Relaxed point defects in NbO3BeLi (P3m1)

Each is one defect in a periodic cell, named by the atoms that it adds and removes. Nearby atoms may have rearranged, and its site needn't be the most stable one. Unless it was free, the lattice is the bulk crystal's, which may come from another functional.

Nb in place of one O atom (Be16Li16Nb17O47, charge +7), relaxed in r2SCAN:
96
Lattice="0 -9.8591 0 -5.6922 -4.9296 -7.4879 5.6922 -4.9296 -7.4879" pbc="T T T"
O 0.049 -14.789 -13.635
O 0.055 -9.845 -13.602
Be 1.649 -17.197 -12.207
Be -1.942 -16.971 -12.186
Be -0.037 -10.499 -12.212
Be -0.302 -14.77 -12.104
Be 1.442 -12.553 -12.069
Be -1.534 -12.388 -12.023
O 1.344 -11 -11.584
O -1.681 -15.535 -11.547
O -0.056 -13.303 -11.461
O -1.428 -10.728 -11.476
O 0.751 -16.261 -11.288
O 2.104 -8.567 -11.305
Li -1.835 -9.245 -10.197
Li -3.039 -16.34 -10.103
Li -0.686 -15.677 -10.067
Li -1.657 -13.719 -10.087
Li 3.092 -11.869 -10.117
Li -0.073 -11.769 -10.14
Li -2.931 -11.494 -10.09
Nb 0.552 -8.017 -10.146
Li 3.158 -16.239 -9.985
Li 1.433 -13.93 -10.022
Li 1.704 -10.29 -9.999
O 0.108 -9.735 -9.004
O -1.194 -7.383 -9.026
O -2.841 -9.856 -8.854
O -2.779 -14.776 -8.841
O 0.063 -14.725 -8.767
O 2.876 -14.75 -8.804
O -4.237 -12.313 -8.812
O -1.389 -12.299 -8.835
O 4.328 -12.319 -8.797
O 1.48 -12.247 -8.842
O 2.909 -9.83 -8.762
O -4.233 -7.382 -8.85
O 4.303 -7.38 -8.808
O 1.574 -7.294 -8.74
Nb -2.801 -13.133 -7.488
Nb 0.039 -13.102 -7.464
Nb 2.889 -13.108 -7.461
Nb -4.228 -10.653 -7.491
Nb -1.38 -10.653 -7.531
Nb 4.314 -10.664 -7.454
Nb -5.644 -8.202 -7.484
Nb -2.8 -8.189 -7.539
Nb -4.225 -5.742 -7.486
Nb -1.382 -5.717 -7.463
Nb 4.316 -5.721 -7.454
Nb -5.652 -13.132 -7.449
Nb 1.465 -10.645 -7.441
Nb 0.06 -8.176 -7.41
Nb 2.921 -8.189 -7.413
Nb 1.474 -5.677 -7.412
O -4.187 -12.288 -6.187
O -1.398 -12.27 -6.153
O -2.78 -9.833 -6.179
O -4.205 -7.436 -6.198
O -1.405 -7.376 -6.163
O -2.82 -4.916 -6.153
O 1.455 -12.278 -6.132
O 4.313 -12.302 -6.107
O 0.007 -9.834 -6.142
O 2.86 -9.825 -6.132
O 4.345 -7.371 -6.123
O 1.476 -7.338 -6.111
O 0.011 -4.881 -6.129
O 2.894 -4.881 -6.14
Be -1.005 -12.066 -4.668
Be -2.39 -9.624 -4.694
Be -2.953 -5.179 -4.594
Be 2.756 -4.933 -4.575
Be 1.376 -12.305 -4.51
Be 0.11 -9.751 -4.517
Be 2.698 -9.754 -4.519
Be -1.336 -7.333 -4.549
Be 1.404 -7.323 -4.499
Be -0.032 -4.906 -4.525
O -1.4 -10.663 -4.001
O 1.363 -10.639 -3.98
O -2.802 -8.298 -3.997
O 0.003 -8.171 -3.988
O 2.785 -8.165 -3.969
O -1.498 -5.755 -3.979
O 1.394 -5.694 -3.978
O -0.016 -3.226 -3.986
O 2.802 -3.242 -3.991
Li 1.383 -8.967 -2.554
Li 0.043 -6.543 -2.563
Li -1.391 -4.156 -2.558
Li 1.336 -4.093 -2.602
Li 0.059 -11.464 -2.53
Li -1.3 -9.012 -2.536
O 0.037 -9.837 -1.326
O 0.023 -4.919 -1.333

Nb in place of one O atom (Be16Li16Nb17O47, charge -1), loosely relaxed in r2SCAN:
96
Lattice="0 -9.8591 0 -5.6922 -4.9296 -7.4879 5.6922 -4.9296 -7.4879" pbc="T T T"
Nb 0.001 -18.141 -14.884
O 0.017 -14.776 -13.596
Nb 0.002 -10.971 -12.706
Be -0.026 -8.806 -12.39
Be 1.539 -17.062 -11.963
Be -1.512 -17.017 -11.956
Be 0.08 -14.68 -11.996
Be -2.009 -12.276 -12.047
Be 1.733 -12.481 -11.894
O -1.494 -15.465 -11.454
O 1.538 -15.519 -11.457
O 0.232 -13.13 -11.416
O -1.824 -10.857 -11.436
O 1.779 -10.894 -11.418
O -0.004 -7.736 -11.4
Li -1.425 -9.155 -10.198
Li 1.42 -9.17 -10.208
Li -1.438 -13.989 -10.074
Li -2.907 -16.444 -10.038
Li 0.01 -16.37 -10.021
Li 2.907 -16.447 -10.042
Li 1.473 -14.014 -10.046
Li 0.046 -11.634 -10.025
Li -2.953 -11.506 -10.001
Li 2.96 -11.505 -10.025
O -2.813 -14.769 -8.87
O 0.004 -14.789 -8.871
O 2.82 -14.764 -8.859
O -1.428 -12.356 -8.854
O -2.853 -9.895 -8.85
O 0.006 -9.903 -8.897
O -4.267 -7.477 -8.913
O 4.278 -7.47 -8.899
O -1.42 -7.415 -8.878
O 1.427 -7.414 -8.876
O -4.27 -12.35 -8.818
O 1.451 -12.352 -8.829
O 4.274 -12.344 -8.809
O 2.862 -9.897 -8.844
Nb -2.863 -13.179 -7.465
Nb 0.003 -13.164 -7.484
Nb 2.869 -13.168 -7.45
Nb -4.274 -10.704 -7.457
Nb -1.418 -10.715 -7.499
Nb 1.421 -10.707 -7.49
Nb -5.679 -8.224 -7.486
Nb -2.828 -8.243 -7.507
Nb 0 -8.247 -7.524
Nb 2.83 -8.245 -7.512
Nb -4.247 -5.81 -7.515
Nb -1.411 -5.77 -7.507
Nb 1.41 -5.768 -7.503
Nb 4.24 -5.8 -7.499
Nb 4.284 -10.693 -7.449
O -1.417 -12.347 -6.153
O -2.813 -9.876 -6.155
O 0.001 -9.878 -6.165
O -1.395 -7.42 -6.175
O 1.393 -7.417 -6.165
O -2.778 -4.972 -6.16
O -0.003 -4.946 -6.165
O -4.237 -12.306 -6.087
O 1.419 -12.339 -6.145
O 4.252 -12.296 -6.075
O 2.822 -9.868 -6.147
O -4.182 -7.414 -6.1
O 4.164 -7.407 -6.067
O 2.77 -4.959 -6.15
Be -1.404 -12.362 -4.527
Be 1.4 -12.346 -4.521
Be -2.74 -9.887 -4.52
Be -0.001 -9.913 -4.536
Be 2.763 -9.869 -4.518
Be -1.354 -7.435 -4.539
Be 1.273 -7.418 -4.534
Be -2.744 -5.01 -4.542
Be -0.016 -4.958 -4.532
Be 2.705 -4.94 -4.536
O -1.379 -10.733 -3.998
O 1.393 -10.717 -3.995
O -2.659 -8.316 -3.971
O -0.015 -8.256 -3.995
O 2.645 -8.288 -3.968
O -1.346 -5.782 -3.994
O 1.317 -5.771 -3.995
O -2.828 -3.287 -3.98
O -0.004 -3.315 -4.002
O 2.821 -3.266 -3.978
Li -0.006 -11.543 -2.591
Li -1.391 -9.043 -2.557
Li 1.384 -9.047 -2.556
Li -1.411 -4.117 -2.592
Li 1.389 -4.119 -2.586
Li -0.011 -6.572 -2.548
O -0.005 -9.905 -1.339
O 0.002 -4.97 -1.342

Nb in place of one O atom (Be16Li16Nb17O47, charge -3), loosely relaxed in r2SCAN:
96
Lattice="0 -9.8591 0 -5.6922 -4.9296 -7.4879 5.6922 -4.9296 -7.4879" pbc="T T T"
Nb -0.011 -18.099 -14.906
O -0.018 -14.729 -13.591
Nb 0.038 -11.122 -12.711
Be -0.004 -8.901 -12.463
Be -1.537 -17.091 -11.978
Be 1.495 -17.045 -11.983
Be -0.091 -14.678 -12.009
Be 2.113 -12.224 -12.008
Be -1.758 -12.472 -11.879
O -1.531 -15.547 -11.466
O 1.479 -15.485 -11.456
O -0.271 -13.148 -11.404
O -1.773 -10.895 -11.388
O 1.832 -10.83 -11.372
O -0.001 -7.831 -11.441
Li -1.441 -9.162 -10.179
Li 1.434 -9.149 -10.183
Li -0.01 -16.401 -10.052
Li 1.432 -13.989 -10.078
Li -2.902 -16.441 -10.027
Li 2.894 -16.448 -10.04
Li -1.468 -14.026 -10.042
Li -0.072 -11.628 -10.021
Li -2.95 -11.499 -10.004
Li 2.963 -11.483 -9.969
O -2.806 -14.771 -8.892
O -0.007 -14.792 -8.896
O 2.798 -14.755 -8.901
O 1.418 -12.355 -8.862
O -2.843 -9.88 -8.88
O -0.005 -9.908 -8.921
O 2.847 -9.891 -8.866
O 4.243 -7.472 -8.946
O -4.283 -7.444 -8.93
O -1.411 -7.413 -8.933
O 1.409 -7.416 -8.917
O -1.455 -12.358 -8.842
O -4.267 -12.324 -8.842
O 4.266 -12.323 -8.836
Nb -2.89 -13.179 -7.46
Nb -0.018 -13.179 -7.49
Nb 2.857 -13.169 -7.47
Nb -1.439 -10.709 -7.495
Nb 1.406 -10.709 -7.502
Nb 4.27 -10.655 -7.461
Nb -4.27 -10.638 -7.46
Nb -2.805 -8.221 -7.509
Nb -0.012 -8.243 -7.534
Nb 2.798 -8.233 -7.511
Nb 5.674 -8.13 -7.472
Nb -4.258 -5.812 -7.48
Nb -1.418 -5.786 -7.51
Nb 1.397 -5.772 -7.515
Nb 4.21 -5.806 -7.525
O 1.411 -12.351 -6.155
O -0.002 -9.886 -6.156
O 1.382 -7.418 -6.156
O -0.002 -4.952 -6.158
O -4.254 -12.266 -6.086
O -1.425 -12.35 -6.142
O 4.239 -12.291 -6.096
O -2.797 -9.859 -6.124
O 2.8 -9.879 -6.145
O -1.353 -7.418 -6.13
O 4.13 -7.392 -6.069
O -2.764 -4.961 -6.128
O 2.76 -4.957 -6.144
O -4 -7.399 -5.97
Be -1.405 -12.351 -4.528
Be 1.401 -12.37 -4.531
Be -2.763 -9.87 -4.515
Be 0 -9.922 -4.537
Be 2.737 -9.9 -4.524
Be -1.246 -7.43 -4.521
Be 1.352 -7.443 -4.536
Be 0.019 -4.965 -4.534
Be 2.752 -5.018 -4.537
Be -2.706 -4.931 -4.527
O -1.392 -10.728 -3.993
O 1.378 -10.746 -4.004
O 0.026 -8.271 -3.98
O 2.648 -8.331 -3.967
O -1.309 -5.773 -3.98
O 1.347 -5.79 -3.993
O -2.826 -3.266 -3.989
O 0.004 -3.322 -4.009
O 2.828 -3.295 -3.991
O -2.615 -8.297 -3.911
Li 0.002 -11.53 -2.571
Li -1.36 -4.119 -2.56
Li 1.405 -4.109 -2.564
Li -1.378 -9.043 -2.537
Li 1.4 -9.048 -2.536
Li 0.027 -6.552 -2.53
O -0.001 -9.88 -1.361
O 0.01 -4.961 -1.374

Nb in place of one O atom (Be16Li16Nb17O47, charge +2, atomic moments summing to 0.9 μB), loosely relaxed in r2SCAN:
96
Lattice="0 -9.8591 0 -5.6922 -4.9296 -7.4879 5.6922 -4.9296 -7.4879" pbc="T T T"
Nb 0.001 -13.179 -14.971
O 0.001 -14.803 -13.612
Be -0.003 -18.18 -12.803
Nb 0.001 -10.783 -12.66
Be 0 -14.797 -11.998
Be -1.59 -17.112 -11.892
Be 1.589 -17.113 -11.894
Be -1.621 -12.51 -11.928
Be 1.62 -12.51 -11.928
O -1.475 -15.56 -11.453
O 1.474 -15.561 -11.452
O 0 -13.131 -11.438
O -1.641 -10.795 -11.448
O 1.64 -10.797 -11.449
O -0.001 -7.969 -11.358
Li -1.41 -9.061 -10.109
Li 1.411 -9.059 -10.108
Li -2.919 -16.442 -10.037
Li 0.002 -16.422 -10.022
Li 2.92 -16.443 -10.038
Li -1.44 -14.046 -10.026
Li 1.442 -14.044 -10.026
Li -2.922 -11.503 -10.047
Li 2.925 -11.5 -10.047
Li 0 -11.611 -9.947
O -2.82 -14.789 -8.862
O 2.823 -14.79 -8.863
O -4.251 -12.344 -8.855
O 4.253 -12.345 -8.856
O 0.001 -9.896 -8.851
O -4.274 -7.463 -8.873
O 4.275 -7.465 -8.872
O 0.002 -14.81 -8.838
O -1.433 -12.354 -8.822
O 1.435 -12.355 -8.822
O -2.857 -9.89 -8.821
O 2.861 -9.889 -8.82
O -1.434 -7.425 -8.836
O 1.436 -7.425 -8.837
Nb -4.26 -5.786 -7.565
Nb 4.261 -5.787 -7.565
Nb -2.859 -13.176 -7.465
Nb 0 -13.172 -7.467
Nb 2.858 -13.176 -7.465
Nb -4.28 -10.715 -7.453
Nb -1.428 -10.707 -7.473
Nb 1.429 -10.707 -7.473
Nb 4.28 -10.715 -7.452
Nb -2.848 -8.247 -7.473
Nb -0.001 -8.245 -7.488
Nb 2.847 -8.247 -7.473
Nb -1.418 -5.776 -7.481
Nb 1.419 -5.775 -7.48
O 0 -9.881 -6.157
O -1.423 -7.419 -6.158
O 1.424 -7.419 -6.158
O -2.847 -4.963 -6.165
O 0.001 -4.952 -6.154
O 2.847 -4.963 -6.165
O -4.355 -12.397 -6.065
O -1.43 -12.35 -6.146
O 1.431 -12.351 -6.146
O 4.358 -12.397 -6.064
O -2.846 -9.883 -6.142
O 2.848 -9.882 -6.142
O -4.314 -7.351 -6.084
O 4.315 -7.352 -6.084
Be -1.389 -12.34 -4.522
Be 1.388 -12.34 -4.522
Be -2.78 -9.891 -4.515
Be -0.001 -9.89 -4.533
Be 2.778 -9.891 -4.515
Be -1.364 -7.413 -4.534
Be 1.362 -7.412 -4.534
Be -2.736 -4.946 -4.537
Be -0.001 -4.945 -4.527
Be 2.734 -4.946 -4.537
O -1.405 -10.712 -3.995
O 1.403 -10.712 -3.995
O -2.763 -8.288 -3.976
O 2.761 -8.286 -3.976
O -0.001 -8.232 -4
O -1.381 -5.762 -3.995
O 1.379 -5.763 -3.996
O -2.822 -3.281 -3.971
O -0.001 -3.304 -3.994
O 2.819 -3.28 -3.972
Li 0.001 -11.54 -2.636
Li -1.411 -9.05 -2.629
Li 1.411 -9.049 -2.629
Li 0.001 -6.567 -2.604
Li -1.404 -4.124 -2.595
Li 1.407 -4.125 -2.595
O 0.002 -9.918 -1.443
O 0.001 -4.973 -1.335
Nb 0.001 -8.293 -0.082

Nb in place of one O atom (Be16Li16Nb17O47, charge +4, atomic moments summing to 0.9 μB), relaxed in r2SCAN:
96
Lattice="0 -9.8591 0 -5.6922 -4.9296 -7.4879 5.6922 -4.9296 -7.4879" pbc="T T T"
Nb 0.001 -18.085 -14.97
O 0.001 -14.789 -13.635
Nb 0 -11.022 -12.655
Be -0.001 -15.085 -12.067
Be -1.546 -12.993 -12.117
Be 1.543 -12.994 -12.116
Be -1.447 -17.243 -12.003
Be 1.446 -17.242 -12.003
O -1.442 -15.6 -11.505
O 1.44 -15.6 -11.505
O -0.001 -13.09 -11.542
O -1.343 -10.32 -11.334
O 1.343 -10.317 -11.338
O -0.001 -8.031 -11.341
Be 0 -9.473 -10.724
Li -2.929 -16.393 -10.102
Li 2.93 -16.392 -10.103
Li -2.878 -11.508 -10.112
Li 2.881 -11.506 -10.112
Li 0.001 -16.446 -10.028
Li -1.475 -14.087 -10.002
Li 1.477 -14.086 -10.002
Li -0.001 -11.737 -9.954
Li -1.902 -8.822 -10.023
Li 1.904 -8.821 -10.025
O 0.001 -9.801 -9.041
O -1.439 -12.344 -8.871
O 1.441 -12.343 -8.871
O -4.287 -7.411 -8.855
O 4.288 -7.41 -8.856
O -2.838 -14.784 -8.848
O 0.001 -14.797 -8.848
O 2.841 -14.783 -8.849
O -4.281 -12.34 -8.842
O 4.284 -12.34 -8.84
O -2.891 -9.859 -8.848
O 2.894 -9.858 -8.847
O -1.458 -7.379 -8.846
O 1.46 -7.379 -8.847
Nb -2.848 -13.147 -7.484
Nb 0 -13.147 -7.497
Nb 2.847 -13.147 -7.484
Nb -4.272 -10.696 -7.485
Nb -1.422 -10.677 -7.543
Nb 1.423 -10.678 -7.543
Nb 4.272 -10.697 -7.484
Nb -2.842 -8.224 -7.486
Nb 0 -8.214 -7.53
Nb 2.841 -8.223 -7.487
Nb -1.422 -5.753 -7.481
Nb 1.423 -5.752 -7.481
Nb -4.253 -5.741 -7.529
Nb 4.252 -5.74 -7.53
O -1.413 -12.304 -6.193
O 1.413 -12.304 -6.192
O -2.832 -9.87 -6.174
O 0.001 -9.857 -6.215
O 2.834 -9.869 -6.175
O -1.419 -7.411 -6.177
O 1.42 -7.411 -6.177
O -2.851 -4.933 -6.159
O 0.001 -4.931 -6.168
O 2.853 -4.933 -6.157
O -4.283 -12.345 -6.147
O 4.285 -12.345 -6.148
O -4.253 -7.398 -6.064
O 4.255 -7.397 -6.065
Be -1.38 -12.315 -4.559
Be 1.379 -12.316 -4.558
Be -2.741 -9.968 -4.553
Be 2.74 -9.969 -4.553
Be -0.001 -9.86 -4.577
Be -1.375 -7.387 -4.559
Be 1.374 -7.387 -4.559
Be 0 -4.926 -4.553
Be -2.75 -4.811 -4.55
Be 2.75 -4.811 -4.548
O -1.389 -10.698 -4.017
O 1.387 -10.698 -4.017
O -2.805 -8.325 -3.983
O 2.803 -8.325 -3.984
O -0.001 -8.202 -4.02
O -1.444 -5.747 -4.01
O 1.442 -5.747 -4.01
O -0.001 -3.301 -4.017
O -2.786 -3.23 -4.01
O 2.785 -3.231 -4.01
Li 0.001 -11.488 -2.646
Li -1.385 -9.03 -2.628
Li 1.386 -9.031 -2.628
Li 0.001 -6.585 -2.611
Li -1.311 -4.106 -2.622
Li 1.314 -4.107 -2.622
O 0.001 -9.876 -1.377
O 0.001 -4.941 -1.346
Nb -0.001 -3.303 -0.012

Nb in place of one O atom (Be16Li16Nb17O47, charge -2, atomic moments summing to 1 μB), loosely relaxed in r2SCAN:
96
Lattice="0 -9.8591 0 -5.6922 -4.9296 -7.4879 5.6922 -4.9296 -7.4879" pbc="T T T"
Nb 0.004 -13.086 -14.959
Nb 0.005 -18.123 -14.894
O 0.02 -14.744 -13.593
Nb -0.002 -11.057 -12.706
Be -0.011 -8.861 -12.422
Be 1.539 -17.079 -11.975
Be -1.505 -17.032 -11.973
Be 0.094 -14.673 -12.006
Be -2.071 -12.237 -12.042
Be 1.758 -12.475 -11.886
O -1.488 -15.478 -11.457
O 1.537 -15.536 -11.461
O 0.262 -13.138 -11.408
O 1.78 -10.892 -11.39
O -1.831 -10.839 -11.409
O -0.005 -7.788 -11.423
Li -1.436 -9.152 -10.186
Li 1.435 -9.17 -10.193
Li -1.433 -13.992 -10.081
Li 2.9 -16.45 -10.041
Li -2.904 -16.446 -10.037
Li 0.006 -16.388 -10.041
Li 1.474 -14.019 -10.047
Li 0.061 -11.635 -10.023
Li -2.951 -11.5 -9.985
Li 2.964 -11.499 -10.014
O -2.804 -14.767 -8.885
O 0.004 -14.794 -8.883
O 2.812 -14.764 -8.873
O -1.422 -12.361 -8.861
O -2.841 -9.894 -8.865
O 0.007 -9.909 -8.906
O 2.85 -9.896 -8.86
O -4.266 -7.465 -8.932
O 4.265 -7.46 -8.928
O -1.416 -7.421 -8.898
O 1.413 -7.418 -8.905
O 1.454 -12.356 -8.83
O -4.266 -12.339 -8.827
O 4.273 -12.331 -8.814
Nb -2.867 -13.179 -7.468
Nb 0.005 -13.168 -7.486
Nb 2.877 -13.17 -7.455
Nb -4.268 -10.669 -7.461
Nb -1.417 -10.715 -7.5
Nb 1.42 -10.706 -7.491
Nb 4.282 -10.652 -7.456
Nb -2.825 -8.24 -7.51
Nb 0 -8.247 -7.527
Nb 2.814 -8.235 -7.516
Nb -4.239 -5.803 -7.509
Nb -1.41 -5.776 -7.513
Nb 1.406 -5.775 -7.508
Nb 4.231 -5.802 -7.497
O -1.414 -12.352 -6.152
O 0.002 -9.884 -6.161
O -1.383 -7.423 -6.163
O -2.769 -4.968 -6.152
O -0.004 -4.951 -6.162
O -4.235 -12.294 -6.093
O 1.422 -12.344 -6.146
O 4.253 -12.278 -6.088
O -2.798 -9.877 -6.145
O 2.81 -9.865 -6.139
O -4.125 -7.398 -6.062
O 1.376 -7.418 -6.149
O 2.76 -4.957 -6.143
O 4.094 -7.391 -6.029
Be -1.403 -12.368 -4.528
Be 1.401 -12.348 -4.523
Be -2.734 -9.894 -4.52
Be 0 -9.92 -4.535
Be 2.765 -9.871 -4.52
Be -1.35 -7.442 -4.535
Be 1.257 -7.424 -4.528
Be -2.748 -5.016 -4.537
Be -0.018 -4.963 -4.532
Be 2.703 -4.932 -4.532
O -1.375 -10.741 -3.999
O 1.393 -10.722 -3.996
O -2.646 -8.326 -3.958
O -0.018 -8.266 -3.986
O -1.345 -5.787 -3.991
O 1.311 -5.773 -3.991
O -2.829 -3.293 -3.987
O -0.003 -3.319 -4.007
O 2.821 -3.266 -3.987
O 2.633 -8.29 -3.95
Li -0.008 -11.541 -2.58
Li -1.403 -4.115 -2.576
Li 1.374 -4.115 -2.567
Li -1.389 -9.043 -2.546
Li 1.385 -9.047 -2.545
Li -0.011 -6.556 -2.534
O 0.001 -4.957 -1.358
O -0.004 -9.896 -1.343

O in place of one Li atom (Be16Li15Nb16O49, charge -1), relaxed in r2SCAN:
96
Lattice="0 -9.8591 0 -5.6922 -4.9296 -7.4879 5.6922 -4.9296 -7.4879" pbc="T T T"
Nb -0.002 -18.065 -14.939
Nb -0.001 -13.137 -14.946
O 0.003 -14.777 -13.603
O -0.004 -9.841 -13.582
Be 1.399 -17.308 -11.961
Be -1.476 -17.17 -12.005
Be 0.001 -14.788 -11.981
Be 1.534 -12.492 -12.014
Be -1.434 -12.269 -11.997
Be -0.196 -9.671 -11.971
O 1.974 -10.99 -11.551
O -1.457 -15.542 -11.464
O 0.043 -13.13 -11.454
O -1.557 -10.631 -11.474
O -0.149 -8.066 -11.512
O 1.43 -15.636 -11.44
O 0.891 -10.222 -10.987
Li -2.861 -16.408 -10.073
Li -1.416 -13.958 -10.082
Li 1.44 -13.999 -10.062
Li -2.85 -11.451 -10.081
Li 0.034 -6.65 -10.077
Li 2.802 -6.686 -10.076
Li -0.048 -11.475 -10.004
Li 2.899 -11.459 -9.979
Li -1.377 -8.989 -10.039
O -2.854 -14.781 -8.827
O 0.002 -14.776 -8.837
O 2.855 -14.779 -8.825
O -4.274 -12.315 -8.823
O -1.433 -12.307 -8.832
O 1.426 -12.304 -8.842
O 4.281 -12.313 -8.829
O 2.882 -9.855 -8.79
O -2.853 -9.847 -8.817
O -4.271 -7.377 -8.818
O -1.427 -7.382 -8.824
O 1.421 -7.352 -8.788
O 4.272 -7.378 -8.822
O -0.068 -9.842 -8.739
Nb -2.846 -13.135 -7.466
Nb 0.003 -13.125 -7.476
Nb 2.841 -13.123 -7.473
Nb -4.274 -10.677 -7.452
Nb 1.417 -10.652 -7.478
Nb 4.272 -10.664 -7.453
Nb -2.845 -8.21 -7.458
Nb 0.001 -8.199 -7.457
Nb 2.84 -8.2 -7.469
Nb -1.416 -5.735 -7.47
Nb 1.424 -5.728 -7.461
Nb 4.269 -5.734 -7.451
Nb -1.436 -10.67 -7.439
Nb -4.266 -5.742 -7.437
O -4.268 -12.329 -6.121
O -1.412 -12.32 -6.14
O 1.42 -12.293 -6.144
O 4.242 -12.297 -6.144
O -2.856 -9.863 -6.12
O 0.001 -9.843 -6.123
O 2.838 -9.837 -6.135
O -4.265 -7.421 -6.135
O -1.42 -7.377 -6.123
O 1.426 -7.371 -6.127
O 4.268 -7.38 -6.124
O -2.81 -4.905 -6.142
O 0.009 -4.9 -6.14
O 2.835 -4.894 -6.135
Be -1.403 -12.332 -4.513
Be 1.418 -12.303 -4.512
Be -2.807 -9.919 -4.492
Be 0.019 -9.863 -4.504
Be 2.843 -9.819 -4.509
Be -1.359 -7.419 -4.503
Be 1.439 -7.377 -4.506
Be -2.649 -4.904 -4.518
Be 0.048 -4.918 -4.503
Be 2.8 -4.901 -4.503
O -1.389 -10.705 -3.972
O 1.424 -10.652 -3.969
O -2.766 -8.338 -3.982
O 0.031 -8.217 -3.967
O 2.849 -8.186 -3.969
O -1.279 -5.743 -3.977
O 1.426 -5.731 -3.97
O -2.768 -3.29 -4.015
O 0.027 -3.267 -3.974
O 2.8 -3.235 -3.974
Li -0.013 -11.498 -2.586
Li -1.432 -9.06 -2.589
Li 1.418 -9.021 -2.58
Li 0.014 -6.534 -2.588
Li -1.485 -4.084 -2.566
Li 1.418 -4.067 -2.581
O 0.007 -9.853 -1.325
O 0.005 -4.915 -1.334

O in place of one Nb atom (Be16Li16Nb15O49, charge -5), relaxed in r2SCAN:
96
Lattice="0 -9.8591 0 -5.6922 -4.9296 -7.4879 5.6922 -4.9296 -7.4879" pbc="T T T"
O 0.01 -14.773 -13.601
O 0.109 -10.161 -13.523
Be 1.399 -17.263 -12.081
Be -1.437 -17.227 -12.028
Be 0.008 -14.775 -12.001
Be -1.419 -12.307 -12.022
Be 1.442 -12.331 -12.022
Be 0.023 -9.887 -12.042
O 0.005 -13.121 -11.46
O -0.013 -8.222 -11.46
O -1.408 -15.553 -11.399
O 1.419 -15.596 -11.448
O -1.438 -10.692 -11.439
O 1.467 -10.688 -11.414
Li -2.863 -16.429 -10.061
Li 0.016 -16.411 -10.089
Li 2.895 -16.376 -10.076
Li -1.428 -13.966 -10.067
Li 1.514 -13.949 -10.066
Li -0.015 -11.506 -10.075
Li 2.747 -11.405 -10.1
Li -1.426 -9.045 -10.095
Li 1.423 -8.996 -10.098
Li -2.869 -11.533 -10.044
O 4.051 -12.023 -9.039
O -2.785 -14.815 -8.878
O 2.837 -14.793 -8.885
O -4.24 -12.319 -8.926
O -1.41 -12.328 -8.87
O -2.824 -9.88 -8.867
O 2.776 -9.763 -8.866
O -4.208 -7.494 -8.879
O -1.398 -7.403 -8.856
O 0.028 -14.783 -8.845
O 1.391 -12.294 -8.833
O -0.014 -9.849 -8.843
O 1.423 -7.365 -8.845
O 4.278 -7.418 -8.836
O 4.726 -13.697 -7.618
Nb -2.939 -13.165 -7.492
Nb -0.009 -13.142 -7.479
Nb 2.939 -13.042 -7.493
Nb -4.321 -10.771 -7.481
Nb -1.452 -10.704 -7.473
Nb 1.411 -10.652 -7.469
Nb 4.281 -10.666 -7.486
Nb -2.838 -8.253 -7.474
Nb -5.662 -8.236 -7.476
Nb 0.001 -8.205 -7.465
Nb 2.848 -8.19 -7.47
Nb -4.241 -5.758 -7.499
Nb -1.41 -5.752 -7.473
Nb 1.473 -5.717 -7.475
Nb 4.413 -5.716 -7.496
O 1.398 -12.31 -6.153
O -4.259 -12.334 -6.124
O -1.431 -12.344 -6.137
O -2.845 -9.886 -6.121
O -0.019 -9.854 -6.122
O 2.809 -9.788 -6.12
O -4.227 -7.454 -6.125
O -1.409 -7.401 -6.116
O 1.426 -7.365 -6.122
O 4.281 -7.406 -6.146
O -2.813 -4.943 -6.131
O 0.029 -4.921 -6.139
O 2.881 -4.908 -6.129
O 4.041 -12.08 -6.019
Be -1.44 -12.332 -4.539
Be 1.448 -12.327 -4.543
Be -2.826 -9.855 -4.51
Be -0.018 -9.878 -4.478
Be 2.844 -9.847 -4.517
Be -1.431 -7.412 -4.476
Be 1.419 -7.394 -4.492
Be -2.827 -4.925 -4.535
Be 0.004 -4.94 -4.517
Be 2.856 -4.931 -4.536
O -1.428 -10.726 -4.014
O 1.448 -10.708 -4.017
O -2.861 -8.216 -4.005
O 0.003 -8.226 -3.968
O 2.852 -8.201 -3.985
O -1.408 -5.729 -4.015
O 1.424 -5.748 -3.992
O -2.836 -3.299 -3.973
O 0.005 -3.298 -3.991
O 2.83 -3.305 -3.952
Li 1.454 -4.158 -2.573
Li -1.434 -4.145 -2.569
Li 0.033 -1.783 -2.62
Li 1.379 -9.034 -2.436
Li -0.016 -6.619 -2.428
Li -1.089 -8.842 -2.101
O 0.154 -10.189 -1.555
O 0.014 -4.897 -1.389
